Relaxed point defects in Cu4Al4Si7Se10S8 (P1)

Each is one defect in a periodic cell, named by the atoms that it adds and removes. Nearby atoms may have rearranged, and its site needn't be the most stable one. Unless it was free, the lattice is the bulk crystal's, which may come from another functional.

S in place of one Al atom (Al7Cu8S17Se20Si14, charge +1), loosely relaxed in r2SCAN:
66
Lattice="7.5808 7.5804 -0.0076 -7.5822 7.5819 0.0017 1.8863 -1.8992 12.9852" pbc="T T T"
Se -0.153 11.402 0.001
Se -0.309 3.837 0.13
Si 0.138 9.537 1.289
Si -0.025 1.935 1.437
Si 0.027 5.689 1.435
Si 0.002 13.245 1.395
Se -1.842 9.548 2.471
Se 2.069 9.519 2.515
Se 1.951 1.867 2.604
Se 1.957 5.641 2.628
Se -5.654 5.693 2.613
Se 5.659 5.701 2.637
Se 5.591 9.507 2.647
Se -1.87 5.784 2.803
Cu 1.98 7.623 4.005
Cu -1.838 11.326 4.048
Al 1.85 11.37 4.041
Al 1.812 3.734 4.095
Cu -1.84 3.833 4.118
Cu -5.837 7.55 4.143
Al 5.762 7.597 4.1
S -1.577 7.819 4.136
S -3.855 3.849 5.309
S 3.767 3.824 5.277
S 3.839 7.498 5.312
S 0.184 7.674 5.329
S 0.022 11.286 5.386
S 0.01 3.694 5.46
S -4.039 7.486 5.467
S 7.514 7.62 5.487
Si 3.795 5.65 6.418
Si -3.936 5.677 6.474
Si -0.031 1.874 6.596
Si 0.052 9.519 6.574
S 5.605 5.633 7.548
S -2.046 5.654 7.521
S 1.95 5.684 7.509
S -1.799 9.473 7.626
S 1.783 1.85 7.726
S -1.864 1.927 7.703
S 1.869 9.416 7.681
S 1.868 13.169 7.663
Cu -1.936 7.502 8.829
Cu 5.655 7.506 8.846
Al 1.875 -0.11 8.918
Al 5.669 3.812 8.896
Al -1.938 3.872 8.909
Cu 1.908 3.855 8.862
Al 1.92 7.468 8.906
Cu 1.919 11.331 8.97
Se -0.006 3.777 10.331
Se -0.016 7.607 10.293
Se 7.543 7.601 10.345
Se 3.784 3.634 10.368
Se -3.803 7.691 10.367
Se 3.794 7.657 10.377
Se -0.035 11.283 10.381
Se 3.821 11.251 10.456
Si 3.852 5.639 11.497
Si -3.741 5.71 11.55
Si -0.054 5.701 11.555
Si 7.519 5.667 11.555
Si 1.929 5.659 12.922
Se -1.893 5.842 12.931
Se 5.662 5.751 12.908
Si -5.691 5.686 12.963

S in place of one Al atom (Al7Cu8S17Se20Si14, charge -1), loosely relaxed in r2SCAN:
66
Lattice="7.5808 7.5804 -0.0076 -7.5822 7.5819 0.0017 1.8863 -1.8992 12.9852" pbc="T T T"
Se 0.046 3.691 0.017
Si -7.557 7.565 0
Se -0.049 11.382 0.012
Si -0.005 5.581 1.328
Si 0.066 9.506 1.339
Si 0.043 1.894 1.446
Si 0.015 13.213 1.405
Se -2.091 5.555 2.281
Se -1.944 9.439 2.476
Se 5.654 5.63 2.629
Se 1.983 9.475 2.605
Se 5.62 9.465 2.594
Se 1.976 1.853 2.68
Se -5.688 5.714 2.688
Se 1.811 5.702 2.717
S -1.373 7.456 3.424
Cu -1.912 3.862 4.03
Al 1.789 3.766 4.105
Al 5.76 7.561 4.07
Cu -1.832 11.273 4.081
Al 1.811 11.358 4.088
Cu -5.777 7.57 4.248
Cu 1.856 7.685 4.23
S 3.753 3.823 5.288
S -3.859 3.884 5.298
S 3.852 7.473 5.299
S -0.057 3.727 5.415
S 0.007 11.272 5.432
S -3.897 7.539 5.466
S 7.501 7.648 5.483
S 0.128 7.651 5.666
Si 3.817 5.646 6.428
Si -3.918 5.755 6.437
Si -0.075 1.915 6.567
Si 0.089 9.461 6.614
S -2.052 5.647 7.546
S 5.629 5.639 7.565
S 2.013 5.672 7.566
S 1.879 13.191 7.647
S -1.888 1.945 7.71
S 1.737 1.889 7.711
S -1.777 9.536 7.714
S 1.898 9.538 7.794
Cu -1.93 7.517 8.818
Cu 5.648 7.519 8.848
Al 1.864 -0.093 8.866
Cu 1.913 3.847 8.911
Al 5.693 3.839 8.939
Al -1.951 3.888 8.919
Al 1.92 7.534 8.859
Cu 1.925 11.434 9.047
Se -0.032 0.039 10.335
Se -0.005 7.62 10.277
Se -3.814 7.694 10.319
Se 3.803 3.674 10.413
Se -0.021 3.772 10.36
Se 3.784 7.678 10.367
Se -0.028 11.328 10.451
Se 3.834 11.271 10.495
Si -3.754 5.739 11.536
Si -0.051 5.725 11.543
Si 3.845 5.689 11.523
Si 7.526 5.717 11.592
Si 1.914 5.643 12.928
Se 5.657 5.852 12.935
Se -1.909 5.95 12.898

S in place of one Al atom (Al7Cu8S17Se20Si14, charge -3), relaxed in r2SCAN:
66
Lattice="7.5808 7.5804 -0.0076 -7.5822 7.5819 0.0017 1.8863 -1.8992 12.9852" pbc="T T T"
Se -0.207 3.722 0.024
Si -0.075 7.618 0.003
Se -0.241 11.28 0.093
Si -0.033 5.621 1.325
Si -0.052 1.837 1.365
Si -0.082 13.197 1.354
Si -0.133 9.476 1.502
Se 1.91 5.656 2.53
Se 1.94 1.892 2.551
Se -1.937 5.666 2.609
Se 5.613 5.664 2.639
Se 5.587 9.426 2.618
Se 1.881 9.491 2.62
Se 1.862 13.243 2.572
Se -2.098 9.477 2.678
Al 1.83 3.785 4.022
Cu 1.823 7.545 4.02
Cu -5.776 7.59 4.049
Cu -1.835 3.755 4.066
Al -1.84 7.569 4.064
Al 5.732 7.55 4.097
Al 1.743 11.37 4.069
Cu -1.882 11.364 4.157
S -3.842 3.871 5.209
S -3.793 7.5 5.235
S 3.774 7.478 5.21
S 3.7 3.861 5.275
S -0.015 7.622 5.34
S -0.005 0.048 5.428
S 0.021 3.684 5.384
S -0.013 11.291 5.438
Si -3.79 5.681 6.356
Si 0.026 1.878 6.541
Si 3.841 5.695 6.462
Si -0.087 9.427 6.556
S -1.945 5.669 7.43
S 5.539 5.578 7.549
S -5.579 5.66 7.488
S 1.931 5.686 7.489
S 1.886 9.335 7.468
S -1.809 1.941 7.635
S 1.815 1.853 7.719
S -1.759 9.553 7.702
Cu 2.278 11.277 8.539
Cu -1.919 7.544 8.693
Cu 5.528 7.481 8.717
Al -1.801 3.894 8.805
Al 1.878 7.506 8.816
Al 1.845 -0.131 8.892
Cu 2.02 3.92 8.902
Se 7.476 7.487 10.226
Se -0.055 7.623 10.246
Se 0.047 3.806 10.302
Se -3.8 7.66 10.268
Se 3.697 7.786 10.288
Se -3.536 3.68 10.39
Se 3.646 3.832 10.644
Se 1.215 11.254 10.605
S 6.561 3.872 10.889
Si -3.802 5.712 11.492
Si -0.084 5.738 11.534
Si 3.686 5.841 11.575
Si 7.231 5.688 11.68
Si 1.756 13.15 12.826
Se -1.955 5.888 12.879
Se 5.441 6.373 12.976

S in place of one Al atom (Al7Cu8S17Se20Si14, charge -5), loosely relaxed in r2SCAN:
66
Lattice="7.5808 7.5804 -0.0076 -7.5822 7.5819 0.0017 1.8863 -1.8992 12.9852" pbc="T T T"
Si 0.052 0.093 0.068
Se -0.153 3.688 0.133
Si -0.021 7.704 0.093
Se -0.176 11.282 0.164
Si -0.028 5.641 1.33
Si -0.003 13.226 1.358
Si 0.011 1.909 1.702
Si -0.038 9.51 1.744
Se 1.92 5.659 2.539
Se 2.371 9.504 2.475
Se 2.312 1.912 2.568
Se -5.678 5.677 2.646
Se -1.914 5.698 2.647
Se -2.333 9.497 2.62
Se 5.275 9.497 2.556
Se 5.691 5.712 2.667
Cu 1.925 7.642 3.92
Al 1.92 3.752 3.997
Al -1.864 7.665 4.033
Al 5.659 7.684 4.023
Al 1.89 11.248 3.972
Cu -1.847 3.733 4.062
Cu -5.736 7.661 4.054
Cu -1.849 11.331 4.112
S 0.065 7.63 5.197
S -0.037 0.134 5.333
S 0.049 3.703 5.323
S -3.808 3.841 5.298
S 3.75 3.929 5.292
S -3.781 7.455 5.283
S 3.774 7.536 5.258
S 0.083 11.214 5.305
Si -3.797 5.656 6.405
Si 0.014 1.917 6.5
Si 3.887 5.742 6.459
Si -0.057 9.383 6.459
S -1.958 5.642 7.499
S 5.603 5.596 7.509
S -5.624 5.698 7.517
S 1.956 5.757 7.49
S -1.812 9.442 7.45
S 1.806 9.416 7.622
S -1.787 1.942 7.668
S 1.816 1.885 7.667
Cu 5.615 7.46 8.722
Cu -1.859 7.575 8.701
Cu 1.844 3.936 8.806
Cu 1.95 11.412 8.788
Al 1.902 -0.072 8.889
Al -1.901 3.874 8.892
Al 1.916 7.523 8.881
Se 7.554 7.543 10.245
Se -0.041 3.793 10.343
Se -0.026 7.626 10.279
Se -3.753 7.7 10.287
Se 3.794 7.701 10.331
S 5.653 3.399 10.382
Se 3.832 11.292 10.35
Se 0.461 11.264 10.635
Se 3.312 3.724 10.679
Si -3.816 5.738 11.519
Si 0.013 5.745 11.582
Si 3.701 5.728 11.593
Si 7.658 5.657 11.594
Se 5.681 5.804 12.806
Se -1.923 5.857 12.823

S in place of one Al atom (Al7Cu8S17Se20Si14, charge -2, atomic moments summing to 0.7 μB), loosely relaxed in r2SCAN:
66
Lattice="7.5808 7.5804 -0.0076 -7.5822 7.5819 0.0017 1.8863 -1.8992 12.9852" pbc="T T T"
Se -0.193 3.737 0.017
Se 3.559 8.295 -0.006
Se -0.207 11.278 0.101
Si -0.033 5.625 1.334
Si -0.03 1.862 1.372
Si -0.071 13.196 1.37
Si -0.097 9.466 1.5
Se 1.954 1.896 2.548
Se 1.906 5.66 2.536
Se -1.945 5.661 2.599
Se 5.607 5.663 2.623
Se 5.601 9.428 2.604
Se -2.078 9.468 2.646
Se 1.896 9.486 2.636
Se 1.867 13.249 2.585
Al 1.831 3.786 4.026
Cu 1.82 7.543 4.039
Cu -1.845 3.754 4.065
Al 5.734 7.547 4.085
Cu -5.773 7.599 4.053
Al -1.842 7.566 4.056
Cu -1.878 11.355 4.131
Al 1.735 11.373 4.079
S -3.847 3.869 5.218
S -3.791 7.508 5.238
S 3.779 7.48 5.214
S 3.709 3.861 5.269
S -0.027 7.626 5.344
S -0.01 0.039 5.425
S 0.014 3.68 5.38
S -0.03 11.294 5.441
Si -3.787 5.685 6.35
Si 0.019 1.871 6.528
Si 3.837 5.692 6.455
Si -0.111 9.429 6.555
S -1.942 5.677 7.425
S -5.593 5.676 7.473
S 1.916 5.695 7.476
S 1.868 9.336 7.463
S -1.811 1.936 7.637
S 5.519 5.573 7.579
S 1.804 1.856 7.718
S -1.767 9.556 7.727
Cu 2.255 11.287 8.512
Cu -1.934 7.54 8.706
Cu 5.503 7.487 8.716
Al -1.782 3.896 8.786
Al 1.858 7.51 8.812
Al 1.855 -0.125 8.883
Cu 1.991 3.938 8.921
Se 7.469 7.426 10.208
Se -3.569 3.708 10.323
Se 0.051 3.777 10.319
Se -0.07 7.612 10.252
Se -3.808 7.68 10.28
Se 3.68 7.826 10.289
Se 3.736 3.896 10.519
Se 1.151 11.149 10.572
S 6.596 3.788 11.106
Si -3.792 5.717 11.475
Si -0.092 5.731 11.535
Si 3.709 5.883 11.55
Si 7.264 5.7 11.728
Se -1.965 5.842 12.884
Si 1.793 13.179 12.867
Si 1.817 5.708 12.968

S in place of one Si atom (Al8Cu8S17Se20Si13, charge +2), relaxed in r2SCAN:
66
Lattice="7.5808 7.5804 -0.0076 -7.5822 7.5819 0.0017 1.8863 -1.8992 12.9852" pbc="T T T"
Se -0.168 3.74 0.044
S -7.553 7.552 0.003
Se -0.168 11.384 0.037
Si -0.009 5.63 1.412
Si -0.011 9.495 1.413
Si -0.029 2.012 1.506
Si -0.03 13.116 1.492
Se 1.968 1.877 2.557
Se -5.671 5.707 2.617
Se -1.932 5.672 2.631
Se 1.915 5.672 2.626
Se 5.619 5.706 2.609
Se 5.579 9.428 2.578
Se -1.984 9.465 2.59
Se 1.974 9.491 2.566
Cu -1.834 3.754 4.084
Al 1.828 3.783 4.083
Cu -5.735 7.614 4.117
Al -1.808 7.583 4.077
Cu 1.842 7.612 4.09
Al 5.768 7.578 4.125
Al 1.816 11.345 4.073
Cu -1.833 11.357 4.077
S -3.818 3.839 5.275
S 3.775 3.85 5.28
S -3.754 7.504 5.29
S 3.819 7.504 5.298
S 0.008 3.704 5.423
S -0.002 7.641 5.436
S 0.006 11.297 5.426
S 0.006 0.06 5.455
Si -3.784 5.67 6.406
Si 3.79 5.673 6.429
Si 0.011 1.895 6.564
Si 0.005 9.467 6.55
S -5.607 5.681 7.534
S 1.97 5.683 7.55
S 5.623 5.652 7.547
S -1.976 5.652 7.555
S -1.817 1.914 7.7
S 1.845 1.877 7.684
S 1.834 9.447 7.68
S -1.82 9.503 7.698
Al 1.93 -0.078 8.85
Al -1.903 3.848 8.917
Cu 1.936 3.846 8.891
Al 5.667 3.849 8.91
Cu -1.933 7.51 8.867
Al 1.916 7.503 8.893
Cu 5.667 7.51 8.864
Cu 1.936 11.421 8.857
Se 0.028 0.061 10.335
Se -0.009 7.61 10.323
Se 3.814 3.683 10.422
Se 0.003 3.758 10.359
Se -3.811 7.709 10.408
Se 3.799 7.692 10.379
Se 0.042 11.347 10.367
Se 3.772 11.276 10.437
Si -3.62 5.715 11.458
Si 3.845 5.698 11.532
Si 7.421 5.717 11.458
Si -0.039 5.694 11.563
Se -1.917 5.833 12.946
Se 5.707 5.84 12.934
Si 1.913 5.654 12.96

S in place of one Si atom (Al8Cu8S17Se20Si13, charge -2), loosely relaxed in r2SCAN:
66
Lattice="7.5808 7.5804 -0.0076 -7.5822 7.5819 0.0017 1.8863 -1.8992 12.9852" pbc="T T T"
Se -0.057 11.274 0.024
Se -0.384 3.903 0.081
Si -0.482 1.819 1.259
Si 0.252 13.103 1.329
Si -0.054 5.663 1.417
Si -0.033 9.466 1.428
Se 1.825 1.926 2.448
Se 5.836 5.829 2.443
Se 1.884 5.693 2.64
Se -2.037 9.521 2.582
Se 1.926 9.488 2.639
Se -5.526 5.655 2.677
Se -1.922 5.74 2.754
Se 5.308 9.637 2.818
Al 1.839 3.695 3.96
Cu -5.717 7.709 4.015
Al 5.763 7.683 4.022
Cu -1.803 11.484 3.981
Cu 1.825 7.593 4.127
Al -1.871 7.67 4.107
Al 1.824 11.354 4.128
Cu -1.799 3.871 4.273
S 3.8 3.882 5.193
S 3.84 7.468 5.265
S -3.807 7.568 5.318
S 0.017 0.039 5.368
S -3.847 3.914 5.397
S -0.049 7.721 5.441
S -0.021 11.342 5.434
S 0.118 3.689 5.459
Si 3.812 5.655 6.398
Si 0.088 1.837 6.52
Si -3.838 5.753 6.476
Si -0.049 9.524 6.584
S -1.971 5.728 7.53
S 1.972 5.685 7.493
S -1.757 1.894 7.597
S 5.613 5.644 7.554
S -5.634 5.727 7.628
S 1.886 1.787 7.7
S 1.784 9.477 7.684
S -1.843 9.556 7.756
Al -1.8 3.836 8.765
Cu 1.993 3.817 8.787
Al 1.881 7.505 8.847
Cu 5.709 7.512 8.834
Cu -1.967 7.542 8.919
Cu 1.842 11.443 8.935
Al 5.743 3.905 9.033
Al 1.866 -0.095 9.055
Se 0.073 3.782 10.239
Se 3.921 11.068 10.184
Se -0.004 7.608 10.324
Se 3.755 7.633 10.284
Se -0.048 0.138 10.389
Se 3.782 3.652 10.397
Se -3.791 7.464 10.54
Se 0.002 11.529 10.477
Si -3.517 5.343 11.475
Si 0.032 5.663 11.536
Si 3.723 5.674 11.521
Si 7.514 5.942 12.013
S 2.407 12.718 12.758
Se -1.79 5.563 12.89
Si 1.879 5.654 12.965
Se 5.38 5.898 12.977

S in place of one Si atom (Al8Cu8S17Se20Si13, charge -4), loosely relaxed in r2SCAN:
66
Lattice="7.5808 7.5804 -0.0076 -7.5822 7.5819 0.0017 1.8863 -1.8992 12.9852" pbc="T T T"
Si 0.023 7.589 0.002
Se 3.642 7.7 0.029
Se -0.346 3.722 0.141
Se -0.4 11.542 0.16
Si -0.529 1.266 1.286
Si -0.071 5.569 1.355
Si -0.117 9.646 1.35
Si -0.456 13.78 1.414
Se 1.806 1.871 2.462
Se 1.694 13.373 2.523
Se -2.076 9.484 2.617
Se 1.858 9.554 2.581
Se -1.952 5.704 2.706
Se 1.834 5.674 2.66
Se 5.286 9.466 2.814
Se 5.428 5.654 2.908
Al 1.735 11.514 3.945
Al 1.783 3.658 3.95
Cu -5.713 7.661 4.033
Al -1.852 7.632 4.076
Cu 1.838 7.63 4.08
Cu -1.853 3.785 4.173
Al 5.61 7.608 4.182
Cu -1.903 11.267 4.225
S -3.92 3.952 5.254
S -3.787 7.574 5.305
S -0.017 0.032 5.388
S 0.038 3.666 5.426
S 3.661 3.796 5.354
S -0.019 7.738 5.419
S 0.013 11.365 5.432
S 3.716 7.496 5.453
Si -3.822 5.74 6.403
Si 0.058 1.825 6.503
Si 3.748 5.62 6.474
Si 0.046 9.554 6.543
S -1.906 5.675 7.391
S 5.591 5.645 7.584
S -5.591 5.737 7.599
S 1.944 5.681 7.608
S 1.861 1.809 7.668
S -1.728 1.854 7.67
S 1.873 9.498 7.665
S -1.724 9.604 7.726
Al -1.718 3.849 8.731
Cu -1.747 7.512 8.7
Cu 2.021 3.775 8.846
Al 1.99 7.556 8.877
Cu 1.901 11.448 8.906
Al 1.905 -0.062 9
Cu 5.823 7.468 8.953
Al 5.824 3.92 9.072
Se -3.575 3.686 10.133
Se -3.607 7.78 10.187
Se 0.104 3.744 10.278
Se 0.079 7.62 10.263
Se 3.842 3.703 10.418
Se 3.839 7.696 10.362
Se 0.104 -0.038 10.496
Se 0.109 11.471 10.495
Si -3.407 5.727 11.173
Si 0.11 5.686 11.5
Si 3.824 5.711 11.604
Si 7.834 5.76 12.215
S -4.952 5.472 12.441
Se -1.766 5.801 12.745

S in place of one Si atom (Al8Cu8S17Se20Si13, charge -6), loosely relaxed in r2SCAN:
66
Lattice="7.5808 7.5804 -0.0076 -7.5822 7.5819 0.0017 1.8863 -1.8992 12.9852" pbc="T T T"
Se -0.087 3.907 0.054
Se 3.749 7.316 0.093
Si 0.042 7.58 0.103
Se -0.264 11.464 0.188
Si -0.208 0.379 0.465
Si -0.067 5.592 1.381
Si -0.027 9.575 1.462
Si -0.261 13.418 1.521
Se 2.155 1.967 2.629
Se -2.058 9.489 2.604
Se 1.999 9.545 2.599
Se 5.438 9.481 2.629
Se -1.988 5.634 2.69
Se 1.768 13.373 2.674
Se 1.801 5.729 2.758
Se 5.506 5.724 2.895
Al 1.806 3.69 4.045
Al -1.949 7.575 4.017
Al 1.8 11.444 4.04
Cu -1.813 3.668 4.148
Cu 1.821 7.673 4.14
Cu -5.808 7.779 4.116
Al 5.659 7.798 4.113
Cu -2.017 11.313 4.187
S -3.881 3.951 5.322
S -3.809 7.542 5.332
S -0.063 11.331 5.339
S 3.651 3.949 5.447
S 3.77 7.596 5.417
S -0.134 7.673 5.36
S -0.054 0.133 5.461
S 0.035 3.743 5.493
Si -0.122 9.506 6.438
Si -3.802 5.748 6.48
Si 3.753 5.784 6.535
Si 0 1.923 6.623
S 1.688 9.552 7.468
S -1.995 5.628 7.587
S 5.63 5.697 7.588
S -5.608 5.823 7.647
S -1.883 9.578 7.642
S 1.839 1.901 7.761
S -1.72 1.987 7.828
S 2.059 5.983 7.781
Cu -1.752 7.584 8.781
Cu 1.778 11.497 8.765
Cu 1.88 3.976 8.862
Cu 5.832 7.539 8.911
Al 5.639 3.898 8.952
Al 1.983 0.014 9.066
Al 2.316 7.989 9.072
Al -2.241 4.012 9.26
Se 3.482 10.237 9.863
Se -0.034 3.86 10.331
Se 0.204 7.722 10.262
Se -3.619 7.885 10.342
Se 3.743 3.579 10.369
Se -0.045 11.392 10.352
Se 0.071 -0.016 10.5
Se 4.056 7.408 10.649
Si -3.103 5.695 10.955
Si 0.142 5.794 11.551
Si 3.833 5.443 11.713
S -4.845 4.912 11.831
Si 7.58 5.634 11.851
Se -1.736 6.066 12.781

S in place of one Si atom (Al8Cu8S17Se20Si13, charge +1, atomic moments summing to 0.5 μB), loosely relaxed in r2SCAN:
66
Lattice="7.5808 7.5804 -0.0076 -7.5822 7.5819 0.0017 1.8863 -1.8992 12.9852" pbc="T T T"
Se -0.259 11.429 0.045
Se -0.271 3.714 0.059
S 7.315 7.576 0.176
Si -0.03 5.617 1.409
Si -0.044 9.525 1.403
Si -0.188 1.964 1.531
Si -0.18 13.191 1.504
Se 1.879 1.852 2.495
Se 1.949 9.514 2.549
Se 1.831 13.321 2.54
Se 1.904 5.659 2.616
Se -2.011 9.473 2.596
Se -1.939 5.686 2.658
Se 5.529 5.681 2.724
Se 5.473 9.462 2.7
Al 1.814 3.743 4.046
Al 1.794 11.397 4.026
Cu -1.825 3.804 4.14
Cu -5.731 7.613 4.088
Al -1.807 7.604 4.084
Cu 1.848 7.618 4.055
Cu -1.846 11.315 4.132
Al 5.734 7.581 4.171
S 3.739 3.816 5.291
S -3.853 3.887 5.252
S -3.763 7.52 5.278
S 3.786 7.485 5.328
S 0.017 0.035 5.44
S 0.037 3.681 5.432
S 0.012 7.674 5.424
S 0.022 11.325 5.423
Si 3.78 5.642 6.438
Si -3.789 5.693 6.413
Si 0.039 9.498 6.546
Si 0.045 1.859 6.559
S -1.943 5.65 7.491
S 5.618 5.643 7.551
S -5.6 5.697 7.555
S 1.973 5.676 7.561
S 1.865 1.837 7.692
S -1.779 1.885 7.674
S -1.775 9.524 7.691
S 1.862 9.468 7.677
Cu -1.852 7.5 8.8
Al 1.975 -0.091 8.915
Al -1.845 3.837 8.858
Cu 1.984 3.818 8.865
Al 5.713 3.852 8.937
Al 1.957 7.518 8.88
Cu 5.703 7.5 8.868
Cu 1.975 11.434 8.87
Se 0.061 3.749 10.309
Se 0.043 7.612 10.291
Se -3.705 7.73 10.337
Se 3.889 11.234 10.334
Se 0.054 0.032 10.39
Se 3.841 3.674 10.424
Se 3.827 7.694 10.382
Se 0.078 11.377 10.402
Si -3.489 5.691 11.377
Si 0.051 5.684 11.519
Si 3.839 5.696 11.53
Si 7.436 5.713 11.588
Se -1.786 5.794 12.856
Si 1.937 5.66 12.954
Se 5.654 5.817 12.953

S in place of one Si atom (Al8Cu8S17Se20Si13, charge -1, atomic moments summing to 0.6 μB), loosely relaxed in r2SCAN:
66
Lattice="7.5808 7.5804 -0.0076 -7.5822 7.5819 0.0017 1.8863 -1.8992 12.9852" pbc="T T T"
Se -0.445 3.918 0.027
Se 3.598 7.863 0.017
Se -0.057 11.268 0.023
Si -0.58 1.891 1.187
Si -0.06 5.657 1.42
Si -0.039 9.456 1.427
Si 0.265 13.073 1.354
Se 1.669 1.888 2.36
Se 5.846 5.803 2.449
Se 1.887 5.66 2.615
Se -2.034 9.511 2.583
Se 1.908 9.458 2.644
Se -5.518 5.621 2.702
Se -1.92 5.729 2.756
Se 5.321 9.602 2.799
Al 1.796 3.662 3.931
Al 5.778 7.643 4.032
Cu -5.735 7.711 3.986
Cu -1.804 11.464 3.99
Cu 1.808 7.556 4.124
Al -1.859 7.664 4.115
Al 1.822 11.322 4.145
Cu -1.812 3.853 4.262
S 3.775 3.843 5.166
S 3.836 7.441 5.244
S -3.815 7.563 5.296
S 0.025 0.039 5.382
S -3.842 3.887 5.402
S -0.024 11.329 5.444
S 0.104 3.688 5.454
S -0.048 7.705 5.466
Si 3.803 5.624 6.375
Si 0.084 1.843 6.527
Si -3.84 5.745 6.459
Si -0.041 9.517 6.6
S 5.61 5.625 7.533
S -1.986 5.731 7.534
S 1.98 5.68 7.496
S -1.767 1.899 7.6
S -5.635 5.726 7.617
S 1.898 1.806 7.691
S 1.788 9.485 7.713
S -1.824 9.567 7.793
Al -1.823 3.843 8.775
Cu 2.028 3.825 8.804
Cu 5.67 7.503 8.799
Cu -1.97 7.541 8.927
Al 1.895 7.497 8.855
Al 1.894 -0.083 9.021
Cu 1.847 11.46 8.956
Al 5.768 3.925 9.051
Se 0.078 3.789 10.218
Se 3.906 11.076 10.225
Se -0.059 0.195 10.33
Se 0.002 7.61 10.325
Se 3.773 7.634 10.304
Se 3.818 3.662 10.429
Se 0.036 11.622 10.539
Se -3.801 7.468 10.551
Si -3.516 5.359 11.499
Si 0.037 5.661 11.522
Si 3.792 5.683 11.547
Si 7.536 6.083 11.943
S -5.137 5.196 12.884
Se -1.769 5.57 12.907
Si 1.9 5.647 12.966

S in place of one Si atom (Al8Cu8S17Se20Si13, charge -3, atomic moments summing to 0.6 μB), loosely relaxed in r2SCAN:
66
Lattice="7.5808 7.5804 -0.0076 -7.5822 7.5819 0.0017 1.8863 -1.8992 12.9852" pbc="T T T"
Si 0.013 7.602 0.034
Se -0.329 3.724 0.099
Se -0.32 11.609 0.196
Si -0.539 1.097 1.2
Si -0.067 5.542 1.336
Si -0.105 9.664 1.384
Si -0.294 13.669 1.598
Se 1.781 1.813 2.437
Se 1.844 5.656 2.64
Se -5.773 5.774 2.618
Se -2.08 9.481 2.61
Se 1.874 9.54 2.585
Se -1.939 5.695 2.698
Se 5.344 9.401 2.765
Se 5.485 5.614 2.937
Al 1.768 3.624 3.915
Al 1.762 11.457 4.002
Cu -1.843 3.745 4.121
Al -1.836 7.621 4.072
Cu 1.826 7.605 4.063
Cu -5.704 7.695 4.08
Al 5.619 7.59 4.207
Cu -1.911 11.22 4.25
S 3.644 3.792 5.337
S -3.878 3.915 5.265
S -3.765 7.562 5.318
S -0.016 0.027 5.424
S 0.036 3.665 5.401
S 3.703 7.491 5.435
S -0.014 7.734 5.43
S 0.013 11.359 5.451
Si -3.794 5.721 6.404
Si 0.053 1.842 6.505
Si 3.723 5.616 6.461
Si 0.038 9.548 6.561
S -1.894 5.674 7.413
S -1.75 1.879 7.65
S -5.575 5.726 7.589
S 1.924 5.679 7.602
S 5.57 5.653 7.571
S 1.862 1.837 7.665
S 1.855 9.5 7.7
S -1.74 9.607 7.734
Cu -1.744 7.52 8.713
Al -1.743 3.852 8.752
Cu 2.007 3.79 8.861
Al 1.97 7.545 8.887
Cu 5.768 7.495 8.911
Cu 1.891 11.462 8.936
Al 1.943 -0.051 8.957
Al 5.793 3.935 9.053
Se -3.594 3.678 10.172
Se -3.604 7.779 10.199
Se 0.083 3.769 10.286
Se 0.069 7.648 10.291
Se 0.082 0.076 10.413
Se 3.839 3.712 10.427
Se 3.827 7.71 10.364
Se 0.075 11.554 10.507
Si -3.412 5.726 11.19
Si 0.105 5.704 11.512
Si 3.784 5.725 11.586
Si 7.721 5.937 12.03
S -5.045 5.512 12.391
Se -1.773 5.799 12.762
Se 5.533 5.876 12.96

S in place of one Si atom (Al8Cu8S17Se20Si13, charge -5, atomic moments summing to 0.6 μB), loosely relaxed in r2SCAN:
66
Lattice="7.5808 7.5804 -0.0076 -7.5822 7.5819 0.0017 1.8863 -1.8992 12.9852" pbc="T T T"
Se -0.107 3.886 0.025
Se 3.716 7.378 0.084
Si 0.049 7.564 0.088
Se -0.237 11.474 0.218
Si 7.241 7.913 0.526
Si -0.06 5.563 1.362
Si -0.009 9.553 1.457
Si -0.242 13.37 1.595
Se 5.563 9.366 2.512
Se 2.125 1.93 2.596
Se -2.019 9.469 2.616
Se 2.001 9.548 2.606
Se -1.986 5.618 2.667
Se 1.804 5.709 2.738
Se 1.788 13.363 2.69
Se 5.498 5.652 2.901
Cu -1.798 3.607 4.048
Al 1.796 3.661 4.019
Al -1.91 7.546 4.025
Cu 1.83 7.656 4.122
Al 5.679 7.725 4.102
Cu -5.789 7.771 4.136
Al 1.806 11.435 4.06
Cu -2.018 11.259 4.227
S -3.851 3.922 5.295
S -3.787 7.527 5.32
S 3.635 3.932 5.439
S 3.777 7.594 5.387
S -0.097 7.662 5.375
S -0.049 11.325 5.362
S -0.055 0.122 5.464
S 0.008 3.719 5.452
Si -3.78 5.729 6.465
Si 3.749 5.777 6.517
Si -0.085 9.497 6.457
Si -0.037 1.923 6.622
S 1.728 9.574 7.5
S -1.99 5.626 7.596
S 5.621 5.709 7.584
S -5.604 5.82 7.608
S 1.809 1.912 7.745
S -1.852 9.579 7.654
S -1.759 2.005 7.825
S 2.047 5.977 7.759
Cu -1.769 7.587 8.788
Cu 1.809 11.539 8.798
Al 5.644 3.909 8.95
Cu 1.857 3.974 8.859
Cu 5.793 7.562 8.903
Al 1.983 0.016 9.031
Al 2.267 7.961 9.065
Al -2.246 4.044 9.29
Se 3.477 10.334 9.967
Se 0.183 7.732 10.274
Se -3.643 7.923 10.33
Se 3.737 3.602 10.358
Se -0.046 3.872 10.356
Se -0.038 11.438 10.375
Se 0.064 0.02 10.471
Se 4.022 7.46 10.635
Si -3.073 5.763 10.986
Si 0.133 5.81 11.568
Si 3.82 5.473 11.675
Si 7.505 5.702 11.812
S -4.816 5.036 11.958
Se -1.718 6.136 12.819
